Relaxed point defects in Ti2N (P42/mnm)

Each is one defect in a periodic cell, named by the atoms that it adds and removes. Nearby atoms may have rearranged, and its site needn't be the most stable one. Unless it was free, the lattice is the bulk crystal's, which may come from another functional.

O in place of one N atom (N23OTi48), relaxed in r2SCAN:
72
Lattice="-9.8712 0 0 4.9356 4.9356 9.0651 0 19.7423 18.1303" pbc="T T T"
N -4.932 0.001 0.001
Ti -5.935 1.006 1.511
Ti -1.013 1.017 1.517
N -7.4 2.47 4.533
N -2.465 2.469 4.534
Ti -8.864 3.934 4.534
Ti -3.93 3.936 4.541
Ti -1.461 3.473 6.042
N 0.003 4.938 6.045
Ti -8.404 6.402 6.042
Ti -6.396 3.473 6.051
N -4.932 4.937 6.05
Ti -3.468 6.402 6.05
Ti -5.949 5.953 7.55
Ti -0.999 5.942 7.557
N -7.403 7.408 7.551
N -2.462 7.408 7.557
O -4.931 4.939 9.066
Ti -3.458 6.411 9.066
Ti 1.473 6.4 9.066
Ti -6.395 8.404 9.066
Ti -1.459 8.411 9.066
N -9.868 9.873 9.066
N -2.462 7.408 10.576
N 2.468 7.408 10.582
Ti -3.928 8.871 10.576
Ti 1.006 8.87 10.579
Ti -5.936 10.876 10.577
Ti -0.999 10.876 10.579
Ti -1.461 8.408 12.089
Ti 3.475 8.408 12.09
N -4.932 9.872 12.088
N 0.004 9.874 12.092
Ti -3.467 11.337 12.09
Ti 1.468 11.338 12.089
Ti -5.936 10.876 13.598
Ti -0.999 10.876 13.606
N -7.4 12.341 13.599
N -2.465 12.341 13.599
Ti -8.864 13.805 13.599
Ti -3.93 13.807 13.592
Ti -6.397 13.344 15.109
Ti -1.46 13.343 15.108
N -4.932 14.809 15.106
N 0.004 14.808 15.11
Ti -8.403 16.272 15.107
Ti -3.467 16.274 15.109
Ti -3.929 13.806 16.619
Ti 1.008 13.806 16.622
Ti -5.935 15.811 16.619
Ti -1.001 15.811 16.62
N -7.397 17.273 16.616
N -2.467 17.274 16.624
N 0.003 14.809 18.131
Ti -3.47 16.271 18.132
Ti 1.465 16.278 18.132
Ti -6.401 18.281 18.132
Ti -1.468 18.273 18.131
N -2.466 17.274 19.639
N 2.474 17.273 19.647
Ti -3.929 18.74 19.643
Ti 1.019 18.729 19.647
Ti -1.461 18.28 21.147
N 0.003 19.744 21.147
Ti 1.467 21.209 21.148
Ti 3.475 18.28 21.155
N -4.933 19.745 21.153
Ti -3.468 21.209 21.155
Ti -5.936 20.747 22.665
Ti -0.999 20.747 22.657
Ti -3.917 23.664 25.681
Ti 1.006 23.676 25.686
